Relaxed structures from a DFT study of interstitial C at the Σ3 (112)[1-10] symmetric tilt grain boundary in CsCl-type RhAl

They can include metastable forms and reference structures, such as a clean host or a free molecule. Learned potentials proposed many of the starting structures, and made any amorphous part.

A periodic cell (Al96CRh96), relaxed in r2SCAN with the first 24 atoms held:
193
Lattice="8.4246 5.159 0 -8.4246 5.159 0 0 0 29.5467" pbc="T T T"
Rh -2.107 2.631 0
Rh 2.106 2.631 0
Al -6.319 5.204 0
Al -2.106 5.204 0
Al 2.106 5.204 0
Al 6.318 5.204 0
Rh -2.106 7.79 0
Rh 2.106 7.79 0
Al 0 1.769 1.339
Al -4.212 6.928 1.339
Al 0 6.928 1.339
Al 4.212 6.928 1.339
Rh -4.213 4.329 1.374
Rh 0 4.329 1.374
Rh 4.213 4.329 1.374
Rh 0 9.488 1.374
Al 0 1.769 28.207
Rh -4.213 4.329 28.173
Rh 0 4.329 28.173
Rh 4.213 4.329 28.173
Al -4.212 6.928 28.207
Al 0 6.928 28.207
Al 4.212 6.928 28.207
Rh 0 9.488 28.173
Al -2.106 3.458 2.475
Al 2.106 3.459 2.478
Rh -6.319 6.052 2.506
Rh -2.106 6.052 2.506
Rh 2.106 6.052 2.507
Rh 6.318 6.052 2.507
Al -2.106 8.617 2.478
Al 2.105 8.617 2.477
Al -0.001 0.015 3.724
Al -4.214 5.174 3.721
Al 0 5.175 3.723
Al 4.212 5.174 3.723
Rh -4.214 2.588 3.77
Rh -0.001 2.587 3.771
Rh 4.211 2.589 3.77
Rh -0.001 7.748 3.771
Al -2.107 1.721 4.938
Al 2.104 1.723 4.936
Rh -6.32 4.307 4.947
Rh -2.107 4.306 4.943
Rh 2.105 4.308 4.947
Rh 6.318 4.307 4.949
Al -2.107 6.882 4.936
Al 2.105 6.882 4.938
Rh -0.002 0.853 6.172
Al -4.215 3.44 6.162
Al -0.001 3.442 6.162
Al 4.211 3.444 6.166
Rh -4.215 6.015 6.162
Rh -0.001 6.017 6.169
Rh 4.212 6.015 6.168
Al -0.001 8.601 6.171
Rh -2.106 2.57 7.375
Rh 2.104 2.578 7.371
Al -2.109 5.148 7.355
Al -6.322 5.153 7.375
Al 2.106 5.158 7.378
Al 6.319 5.153 7.382
Rh -2.107 7.734 7.373
Rh 2.103 7.734 7.375
Al -0.001 1.709 8.589
Rh -4.217 4.287 8.574
Rh -0.002 4.296 8.576
Rh 4.211 4.297 8.587
Al -4.218 6.867 8.573
Al 0.004 6.876 8.605
Al 4.213 6.864 8.588
Rh -0.003 9.449 8.601
Al -2.103 3.42 9.807
Al 2.099 3.439 9.809
Rh -6.321 6.009 9.792
Rh -2.11 5.991 9.768
Rh 2.107 6.01 9.811
Rh 6.322 6 9.818
Al -2.111 8.586 9.816
Al 2.105 8.587 9.819
Rh 0.006 2.578 10.984
Al -4.217 5.124 11.004
Al 0.007 5.128 11.009
Al 4.227 5.135 11.046
Al -8.402 5.166 11.049
Rh -4.229 7.726 10.967
Rh 0.012 7.745 11.017
Rh 4.223 7.717 10.979
Al -2.306 6.684 12.141
Rh -2.105 4.234 12.245
Rh -6.255 4.298 12.227
Al -2.09 1.69 12.292
Al 2.123 1.726 12.277
Rh 2.134 4.266 12.251
Rh 6.337 4.277 12.287
Al 2.165 6.88 12.289
C -1.045 7.728 13.028
Rh 0.086 6.007 13.322
Rh 0.039 0.924 13.389
Al -4.178 3.389 13.437
Al 4.194 3.388 13.433
Al 0.021 3.466 13.437
Rh -4.231 5.982 13.414
Rh 4.236 5.999 13.405
Al 0.312 8.838 13.629
Rh -2.071 2.565 14.783
Rh 2.119 2.57 14.789
Al -2.097 5.143 14.775
Al -6.23 5.181 14.836
Al 2.11 5.154 14.769
Al 6.33 5.175 14.812
Rh 2.198 7.739 14.816
Rh -2.168 7.753 14.848
Rh 0.024 0.82 16.144
Al -4.171 3.432 16.132
Al 0.02 3.402 16.12
Al 4.208 3.441 16.131
Rh -4.182 6.04 16.182
Rh 0.012 6.016 16.153
Rh 4.236 6.02 16.165
Al 0.017 8.544 16.212
Al -2.083 1.72 17.267
Al 2.122 1.724 17.271
Rh -6.285 4.29 17.317
Rh -2.08 4.285 17.296
Rh 2.12 4.288 17.296
Rh 6.33 4.292 17.321
Al -2.082 6.881 17.282
Al 2.126 6.875 17.271
Al -8.406 5.164 18.519
Al -4.187 5.165 18.522
Al 0.018 5.162 18.506
Al 4.226 5.165 18.517
Rh -4.192 2.589 18.566
Rh 0.018 2.582 18.555
Rh 4.228 2.591 18.571
Rh 0.021 7.744 18.584
Al -2.089 3.45 19.729
Al 2.121 3.451 19.729
Rh -6.303 6.026 19.745
Rh -2.087 6.024 19.746
Rh 2.121 6.024 19.743
Rh 6.335 6.027 19.745
Al -2.094 8.611 19.74
Al 2.127 8.61 19.74
Al 0.014 1.727 20.96
Rh -4.197 4.315 20.964
Rh 0.014 4.311 20.958
Rh 4.225 4.315 20.964
Al -4.198 6.888 20.961
Al 0.014 6.883 20.971
Al 4.226 6.887 20.96
Rh 0.014 9.472 20.966
Rh -2.094 2.593 22.17
Rh 2.117 2.592 22.171
Al -6.307 5.172 22.172
Al -2.094 5.171 22.172
Al 2.117 5.171 22.171
Al 6.33 5.172 22.172
Rh -2.095 7.751 22.174
Rh 2.119 7.751 22.173
Rh 0.009 0.87 23.38
Al -4.202 3.457 23.382
Al 0.009 3.456 23.38
Al 4.221 3.457 23.381
Rh -4.203 6.029 23.38
Rh 0.009 6.028 23.381
Rh 4.222 6.029 23.379
Al 0.009 8.616 23.383
Al -2.099 1.734 24.608
Al 2.112 1.734 24.609
Rh -6.311 4.318 24.599
Rh -2.099 4.317 24.599
Rh 2.113 4.317 24.599
Rh 6.325 4.318 24.6
Al -2.1 6.893 24.61
Al 2.113 6.892 24.61
Al 0.005 0.023 25.825
Rh -4.208 2.596 25.776
Rh 0.004 2.596 25.776
Rh 4.217 2.596 25.776
Al -4.208 5.182 25.825
Al 0.005 5.181 25.826
Al 4.217 5.181 25.824
Rh 0.005 7.755 25.776
Rh -6.316 6.056 27.04
Rh -2.104 6.056 27.04
Rh 2.109 6.056 27.04
Rh 6.321 6.056 27.04
Al -2.104 3.463 27.069
Al 2.108 3.463 27.069
Al -2.104 8.622 27.069
Al 2.108 8.622 27.069

A periodic cell (Al96CRh96), relaxed in r2SCAN with the first 24 atoms held:
193
Lattice="8.4246 5.159 0 -8.4246 5.159 0 0 0 29.5467" pbc="T T T"
Rh -2.107 2.631 0
Rh 2.106 2.631 0
Al -6.319 5.204 0
Al -2.106 5.204 0
Al 2.106 5.204 0
Al 6.318 5.204 0
Rh -2.106 7.79 0
Rh 2.106 7.79 0
Al 0 1.769 1.339
Al -4.212 6.928 1.339
Al 0 6.928 1.339
Al 4.212 6.928 1.339
Rh -4.213 4.329 1.374
Rh 0 4.329 1.374
Rh 4.213 4.329 1.374
Rh 0 9.488 1.374
Al 0 1.769 28.207
Rh -4.213 4.329 28.173
Rh 0 4.329 28.173
Rh 4.213 4.329 28.173
Al -4.212 6.928 28.207
Al 0 6.928 28.207
Al 4.212 6.928 28.207
Rh 0 9.488 28.173
Al -2.103 3.456 2.477
Al 2.109 3.457 2.477
Rh -6.314 6.05 2.503
Rh -2.102 6.049 2.506
Rh 2.11 6.05 2.506
Rh 6.322 6.05 2.506
Al -2.103 8.615 2.476
Al 2.109 8.614 2.476
Al 0.008 0.011 3.722
Al -4.204 5.169 3.72
Al 0.008 5.17 3.725
Al 4.22 5.171 3.723
Rh -4.205 2.585 3.769
Rh 0.007 2.585 3.769
Rh -4.204 7.742 3.768
Rh 0.008 7.743 3.77
Al -2.096 1.718 4.939
Al 2.116 1.714 4.927
Rh -6.307 4.3 4.942
Rh -2.094 4.3 4.946
Rh 2.118 4.3 4.946
Rh 6.33 4.301 4.944
Al -2.093 6.874 4.937
Al 2.116 6.875 4.938
Rh 0.015 0.847 6.163
Al -4.198 3.432 6.167
Al 0.013 3.437 6.169
Al 4.232 3.434 6.159
Rh -4.197 6.002 6.162
Rh 0.017 6.007 6.171
Rh 4.226 6.01 6.163
Al 0.016 8.593 6.167
Rh -2.088 2.567 7.377
Rh 2.127 2.555 7.355
Al -6.301 5.135 7.372
Al -2.086 5.139 7.375
Al 2.123 5.145 7.378
Al 6.339 5.147 7.37
Rh -2.082 7.721 7.369
Rh 2.123 7.724 7.375
Al 0.023 1.699 8.581
Rh -4.193 4.272 8.587
Rh 0.024 4.281 8.589
Rh 4.241 4.282 8.564
Al -4.178 6.839 8.569
Al 0.03 6.854 8.608
Al 4.229 6.854 8.591
Rh 0.017 9.441 8.585
Al 2.142 3.382 9.736
Al -2.08 3.42 9.837
Rh -6.298 5.972 9.791
Rh -2.062 5.971 9.791
Rh 2.128 5.973 9.82
Rh 6.349 6.002 9.795
Al -2.076 8.574 9.806
Al 2.113 8.555 9.825
Rh -4.152 7.665 10.93
Rh 0.039 2.564 10.982
Al -4.191 5.116 11.031
Al 4.281 5.129 10.995
Rh 0.005 7.718 11.016
Rh 4.224 7.709 10.99
Al 0.021 10.296 11.034
Al 0.029 5.144 11.1
Rh 2.298 4.078 12.085
Rh 6.333 4.284 12.248
Al -2.205 6.9 12.217
Al 2.135 1.617 12.267
Al -2.096 1.717 12.287
Rh -6.301 4.242 12.254
Rh -2.103 4.285 12.276
Al 2.098 6.843 12.322
C 1.132 5.112 13.184
Rh 0.009 0.857 13.388
Al -4.198 3.361 13.441
Al -0.004 3.361 13.432
Al 4.264 3.362 13.449
Rh -4.218 5.973 13.413
Rh 4.233 5.969 13.366
Rh -0.32 6.254 13.498
Al -0.003 8.673 13.451
Rh 2.111 2.529 14.785
Rh -2.057 2.581 14.792
Al -6.32 5.141 14.792
Al -2.179 5.152 14.838
Al 6.307 5.16 14.785
Rh 2.147 7.765 14.802
Al 2.163 5.161 14.909
Rh -2.192 7.774 14.859
Al -4.221 3.436 16.132
Al -0.005 3.42 16.131
Al 4.176 3.442 16.136
Al -0.021 8.563 16.132
Rh -0.011 0.85 16.156
Rh -4.235 6.027 16.176
Rh -0.032 6.018 16.203
Rh 4.208 6.043 16.166
Al -2.111 1.734 17.27
Al 2.084 1.724 17.273
Rh -6.339 4.299 17.315
Rh -2.129 4.291 17.317
Rh 2.086 4.288 17.313
Rh 6.295 4.31 17.314
Al -2.129 6.897 17.288
Al 2.084 6.895 17.271
Al -0.017 0.014 18.517
Al -4.231 5.17 18.523
Al -0.019 5.173 18.529
Al 4.196 5.175 18.518
Rh -4.229 2.595 18.567
Rh -0.014 2.595 18.567
Rh 4.191 2.598 18.57
Rh -0.016 7.768 18.581
Al -2.123 3.458 19.738
Al 2.092 3.457 19.742
Rh -2.122 6.036 19.749
Rh 2.091 6.033 19.747
Rh 6.305 6.035 19.747
Al -2.122 8.621 19.737
Al 2.092 8.618 19.737
Rh -6.334 6.035 19.752
Al -0.013 1.735 20.965
Rh -4.226 4.32 20.966
Rh -0.013 4.321 20.967
Rh 4.2 4.322 20.966
Al -4.225 6.895 20.964
Al -0.013 6.897 20.966
Al 4.199 6.894 20.962
Rh -0.013 9.485 20.971
Rh -2.117 2.599 22.174
Rh 2.096 2.6 22.176
Al -6.33 5.179 22.175
Al -2.117 5.179 22.174
Al 2.095 5.179 22.173
Al 6.309 5.179 22.174
Rh -2.117 7.759 22.175
Rh 2.096 7.758 22.175
Rh -0.008 0.878 23.385
Al -4.221 3.462 23.383
Al -0.009 3.463 23.384
Al 4.204 3.463 23.383
Rh -4.221 6.035 23.382
Rh -0.009 6.035 23.382
Rh 4.204 6.035 23.381
Al -0.009 8.623 23.384
Al -2.112 1.738 24.611
Al 2.1 1.739 24.612
Rh -6.325 4.323 24.602
Rh -2.113 4.322 24.6
Rh 2.1 4.323 24.601
Rh 6.312 4.323 24.602
Al -2.113 6.897 24.61
Al 2.1 6.897 24.61
Al -0.004 0.026 25.826
Rh -4.217 2.599 25.777
Rh -0.005 2.6 25.778
Rh 4.207 2.6 25.777
Al -4.216 5.185 25.826
Al -0.004 5.185 25.826
Al 4.208 5.185 25.826
Rh -0.005 7.758 25.777
Rh -6.32 6.059 27.042
Rh -2.108 6.058 27.04
Rh 2.104 6.059 27.041
Rh 6.316 6.059 27.041
Al -2.108 3.465 27.07
Al 2.104 3.465 27.07
Al -2.108 8.624 27.07
Al 2.104 8.624 27.07

A slab (Al96CRh96), relaxed in r2SCAN with the first 24 atoms held:
193
Lattice="8.4246 5.159 0 -8.4246 5.159 0 0 0 41.01" pbc="T T F"
Rh -4.213 4.344 18.525
Rh 0 4.344 18.525
Rh 4.213 4.344 18.525
Rh 0 9.503 18.525
Al 0 1.785 18.557
Al -4.212 6.944 18.557
Al 0 6.944 18.557
Al 4.212 6.944 18.557
Rh -2.107 2.648 19.896
Rh 2.106 2.648 19.896
Al -6.319 5.22 19.896
Al -2.106 5.22 19.896
Al 2.106 5.22 19.896
Al 6.318 5.22 19.896
Rh -2.106 7.807 19.896
Rh 2.106 7.807 19.896
Al 0 1.784 21.236
Al -4.212 6.943 21.236
Al 0 6.943 21.236
Al 4.212 6.943 21.236
Rh -4.213 4.344 21.27
Rh 0 4.344 21.27
Rh 4.213 4.344 21.27
Rh 0 9.503 21.27
C -6.325 5.659 6.117
Rh 0.237 0.724 6.517
Al -4.116 3.32 6.499
Al 0.019 3.417 6.477
Al 4.178 3.419 6.477
Rh -4.46 5.88 6.518
Al -0.108 8.481 6.5
Rh -0.024 5.971 6.576
Rh 4.226 5.969 6.578
Al -2.073 1.661 7.468
Al -2.149 6.818 7.467
Al 2.101 6.812 7.465
Rh -6.324 4.147 7.592
Rh -2.124 4.25 7.638
Rh 6.324 4.248 7.64
Al 2.101 1.863 7.717
Rh 2.099 4.284 7.683
Rh -0.03 2.551 8.888
Al -4.214 5.131 8.864
Al -0.015 5.162 8.86
Al 4.215 5.162 8.861
Rh -4.193 7.709 8.888
Rh 0.011 7.727 8.907
Rh 4.19 7.727 8.908
Al -0.009 10.289 8.863
Al -2.125 3.45 10.032
Al -2.098 8.608 10.032
Al 2.102 3.464 10.062
Rh -6.323 6.026 10.093
Rh -2.112 6.036 10.09
Rh 2.101 6.038 10.103
Rh 6.315 6.037 10.089
Al 2.101 8.596 10.066
Al -0.007 1.73 11.295
Rh -4.222 4.31 11.301
Rh -0.01 4.305 11.295
Rh 4.215 4.305 11.295
Al -4.213 6.889 11.295
Al -0.005 6.886 11.296
Al 4.21 6.886 11.297
Rh 0 9.469 11.301
Rh -2.112 2.609 12.516
Rh 2.103 2.609 12.519
Al -6.322 5.179 12.511
Al -2.11 5.182 12.497
Al 2.103 5.18 12.499
Al 6.316 5.183 12.497
Rh -2.107 7.767 12.516
Rh 2.103 7.763 12.529
Rh -0.002 0.88 13.718
Al -4.214 3.466 13.723
Al -0.003 3.467 13.721
Al 4.211 3.467 13.721
Rh -4.215 6.039 13.718
Rh -0.003 6.037 13.721
Rh 4.21 6.038 13.722
Al -0.003 8.626 13.723
Al -2.108 1.747 14.947
Al 2.104 1.748 14.949
Rh -6.32 4.333 14.947
Rh -2.108 4.334 14.942
Rh 2.104 4.334 14.944
Rh 6.317 4.334 14.942
Al -2.108 6.907 14.947
Al 2.104 6.905 14.953
Rh -4.213 2.61 16.123
Rh -0.002 2.609 16.121
Rh 4.211 2.61 16.121
Rh -0.001 7.769 16.123
Al -0.002 0.037 16.17
Al -4.213 5.196 16.17
Al -0.001 5.194 16.17
Al 4.211 5.194 16.17
Al -2.106 3.478 17.413
Al 2.105 3.478 17.413
Rh -6.319 6.071 17.387
Rh -2.107 6.071 17.386
Rh 2.105 6.071 17.388
Rh 6.317 6.071 17.386
Al -2.107 8.637 17.413
Al 2.106 8.637 17.415
Al -2.107 3.473 22.377
Al 2.105 3.473 22.377
Rh -6.319 6.066 22.407
Rh -2.107 6.066 22.406
Rh 2.105 6.066 22.407
Rh 6.317 6.066 22.406
Al -2.107 8.632 22.377
Al 2.105 8.632 22.377
Al -0.002 0.029 23.625
Al -4.215 5.188 23.625
Al -0.003 5.188 23.625
Al 4.21 5.188 23.625
Rh -4.215 2.603 23.671
Rh -0.002 2.603 23.671
Rh 4.21 2.603 23.671
Rh -0.002 7.762 23.671
Al -2.11 1.735 24.841
Al 2.103 1.735 24.841
Al -2.11 6.894 24.841
Al 2.103 6.894 24.841
Rh -6.322 4.319 24.851
Rh -2.11 4.319 24.851
Rh 2.103 4.319 24.851
Rh 6.315 4.319 24.851
Rh -0.005 0.87 26.071
Al -4.217 3.455 26.075
Al -0.004 3.455 26.075
Al 4.208 3.455 26.075
Rh -4.217 6.029 26.071
Rh -0.005 6.029 26.071
Rh 4.207 6.029 26.071
Al -0.004 8.614 26.075
Rh -2.112 2.584 27.281
Rh 2.1 2.584 27.281
Al -6.324 5.164 27.282
Al -2.112 5.164 27.282
Al 2.1 5.164 27.282
Al 6.313 5.164 27.282
Rh -2.112 7.743 27.281
Rh 2.1 7.743 27.281
Al -0.007 1.718 28.51
Rh -4.219 4.305 28.489
Rh -0.007 4.305 28.489
Rh 4.205 4.305 28.489
Al -4.219 6.877 28.51
Al -0.007 6.877 28.51
Al 4.206 6.877 28.51
Rh -0.007 9.464 28.489
Al -2.114 3.426 29.714
Al 2.099 3.426 29.714
Rh -6.326 6.005 29.702
Rh -2.114 6.005 29.702
Rh 2.099 6.005 29.702
Rh 6.311 6.005 29.702
Al -2.114 8.585 29.714
Al 2.099 8.585 29.714
Rh -0.008 2.567 30.906
Rh -4.221 7.726 30.906
Rh -0.008 7.726 30.906
Rh 4.204 7.726 30.906
Al -4.22 5.144 30.972
Al -0.008 5.144 30.972
Al 4.204 5.144 30.972
Al -0.008 10.303 30.972
Rh -6.327 4.27 32.092
Rh -2.115 4.27 32.092
Rh 2.098 4.27 32.092
Rh 6.31 4.27 32.092
Al -2.114 1.697 32.151
Al 2.098 1.697 32.151
Al -2.114 6.856 32.151
Al 2.098 6.856 32.151
Rh -0.007 0.773 33.357
Rh -4.219 5.933 33.357
Rh -0.007 5.933 33.357
Rh 4.206 5.933 33.357
Al -4.22 3.377 33.482
Al -0.007 3.377 33.482
Al 4.205 3.377 33.482
Al -0.007 8.536 33.482
Rh -2.113 2.536 34.42
Rh 2.099 2.536 34.42
Rh -2.113 7.695 34.42
Rh 2.099 7.694 34.42
Al -6.325 5.125 34.495
Al -2.113 5.125 34.495
Al 2.1 5.125 34.495
Al 6.312 5.125 34.495

A slab (Al96CRh96), relaxed in r2SCAN with the first 24 atoms held:
193
Lattice="8.4246 5.159 0 -8.4246 5.159 0 0 0 41.01" pbc="T T F"
Rh -4.213 4.344 18.525
Rh 0 4.344 18.525
Rh 4.213 4.344 18.525
Rh 0 9.503 18.525
Al 0 1.785 18.557
Al -4.212 6.944 18.557
Al 0 6.944 18.557
Al 4.212 6.944 18.557
Rh -2.107 2.648 19.896
Rh 2.106 2.648 19.896
Al -6.319 5.22 19.896
Al -2.106 5.22 19.896
Al 2.106 5.22 19.896
Al 6.318 5.22 19.896
Rh -2.106 7.807 19.896
Rh 2.106 7.807 19.896
Al 0 1.784 21.236
Al -4.212 6.943 21.236
Al 0 6.943 21.236
Al 4.212 6.943 21.236
Rh -4.213 4.344 21.27
Rh 0 4.344 21.27
Rh 4.213 4.344 21.27
Rh 0 9.503 21.27
Al -4.217 3.42 6.513
Al -0.004 3.42 6.513
Al 4.208 3.42 6.513
Al -0.004 8.579 6.513
Rh -0.004 0.831 6.587
Rh -4.217 5.989 6.587
Rh -0.004 5.99 6.587
Rh 4.208 5.989 6.587
Al -2.111 1.672 7.526
Al 2.101 1.672 7.526
Al -2.111 6.831 7.526
Al 2.101 6.831 7.526
Rh -6.323 4.228 7.651
Rh -2.111 4.228 7.651
Rh 2.102 4.228 7.651
Rh 6.314 4.228 7.651
Rh -0.006 2.566 8.915
Al -4.218 5.151 8.858
Al -0.006 5.151 8.858
Al 4.206 5.151 8.858
Rh -4.219 7.725 8.915
Rh -0.006 7.725 8.915
Rh 4.206 7.725 8.915
Al -0.006 10.31 8.858
Al -2.112 3.438 10.038
Al 2.1 3.438 10.038
Al -2.112 8.597 10.038
Al 2.1 8.597 10.038
Rh -6.324 6.021 10.101
Rh -2.112 6.021 10.101
Rh 2.1 6.021 10.101
Rh 6.312 6.021 10.101
Al -0.005 1.72 11.294
Rh -4.218 4.299 11.304
Rh -0.006 4.299 11.304
Rh 4.207 4.299 11.304
Al -4.218 6.879 11.294
Al -0.005 6.879 11.294
Al 4.207 6.879 11.294
Rh -0.006 9.458 11.304
Rh -2.111 2.598 12.522
Rh 2.101 2.598 12.522
Al -6.323 5.17 12.501
Al -2.111 5.17 12.501
Al 2.101 5.17 12.501
Al 6.314 5.17 12.501
Rh -2.111 7.757 12.522
Rh 2.101 7.757 12.522
Rh -0.004 0.873 13.721
Al -4.216 3.46 13.721
Al -0.004 3.46 13.721
Al 4.208 3.46 13.721
Rh -4.216 6.032 13.721
Rh -0.004 6.032 13.721
Rh 4.208 6.032 13.721
Al -0.004 8.619 13.721
Al -2.109 1.742 14.948
Al 2.103 1.742 14.948
Rh -6.321 4.328 14.945
Rh -2.109 4.328 14.945
Rh 2.103 4.328 14.945
Rh 6.316 4.328 14.945
Al -2.109 6.901 14.948
Al 2.103 6.901 14.948
Rh -4.214 2.606 16.123
Rh -0.002 2.606 16.123
Rh 4.21 2.606 16.123
Rh -0.002 7.765 16.123
Al -0.002 0.033 16.169
Al -4.214 5.191 16.169
Al -0.002 5.191 16.169
Al 4.21 5.191 16.169
Al -2.107 3.475 17.413
Al 2.105 3.475 17.414
Rh -6.32 6.068 17.387
Rh -2.107 6.069 17.387
Rh 2.105 6.068 17.387
Rh 6.317 6.068 17.387
Al -2.107 8.634 17.413
Al 2.105 8.634 17.413
Al -2.107 3.475 22.376
Al 2.106 3.475 22.378
Rh -6.319 6.068 22.407
Rh -2.107 6.068 22.407
Rh 2.105 6.067 22.407
Rh 6.317 6.067 22.407
Al -2.107 8.633 22.378
Al 2.105 8.633 22.378
Al -0.002 0.031 23.623
Al -4.215 5.191 23.625
Al -0.002 5.191 23.625
Al 4.209 5.19 23.625
Rh -4.215 2.604 23.671
Rh -0.001 2.605 23.671
Rh 4.21 2.606 23.673
Rh -0.002 7.765 23.672
Al -2.11 1.738 24.837
Al 2.104 1.74 24.843
Rh -2.109 4.323 24.85
Al -2.109 6.899 24.842
Al 2.103 6.898 24.842
Rh -6.322 4.324 24.853
Rh 2.104 4.323 24.855
Rh 6.314 4.323 24.853
Rh -0.004 0.873 26.07
Al -4.218 3.459 26.068
Al -0.003 3.461 26.072
Al 4.208 3.459 26.078
Rh -4.216 6.036 26.073
Rh -0.003 6.036 26.073
Rh 4.207 6.032 26.076
Al -0.004 8.619 26.077
Rh -2.113 2.588 27.274
Rh 2.103 2.592 27.288
Al -6.325 5.173 27.284
Al -2.109 5.174 27.276
Al 2.102 5.171 27.288
Al 6.312 5.168 27.283
Rh 2.101 7.749 27.286
Rh -2.111 7.753 27.285
Al -0.008 1.72 28.487
Rh -4.22 4.311 28.478
Rh -0.004 4.315 28.486
Rh 4.205 4.306 28.508
Al -4.221 6.89 28.52
Al -0.002 6.888 28.512
Al 4.204 6.882 28.513
Rh -0.006 9.47 28.5
Al -2.116 3.43 29.686
Al 2.11 3.438 29.735
Rh -6.329 6.02 29.711
Rh -2.111 6.026 29.694
Rh 2.1 6.01 29.72
Rh 6.31 6.009 29.704
Al -2.114 8.593 29.727
Al 2.102 8.6 29.722
Rh -0.008 2.571 30.866
Al -4.231 5.146 30.912
Rh 0.01 7.745 30.924
Rh 4.195 7.738 30.908
Al 4.196 5.146 30.981
Al -0.002 5.162 30.958
Rh -4.224 7.718 30.961
Al -0.005 10.313 30.986
Rh -2.139 4.287 32.038
Al -2.126 1.703 32.132
Rh -6.302 4.318 32.12
Rh 2.084 4.268 32.15
Rh 6.309 4.283 32.107
Al -2.071 6.869 32.138
Al 2.073 1.729 32.201
Al 2.109 6.886 32.173
Al -0.148 3.406 33.261
Rh -0.002 0.809 33.368
Rh -4.142 5.912 33.352
Rh 0.016 5.935 33.367
Rh 4.208 5.947 33.358
Al -4.217 3.369 33.512
Al -0.02 8.553 33.518
Al 4.148 3.434 33.569
Rh -2.108 2.542 34.411
Rh -2.129 7.694 34.406
Rh 2.095 7.765 34.449
Al -6.37 5.139 34.538
Al -2.038 5.09 34.484
Al 6.292 5.126 34.512
Rh 1.778 2.772 34.616
Al 2.137 5.259 34.567
C -5.123 6.893 34.689
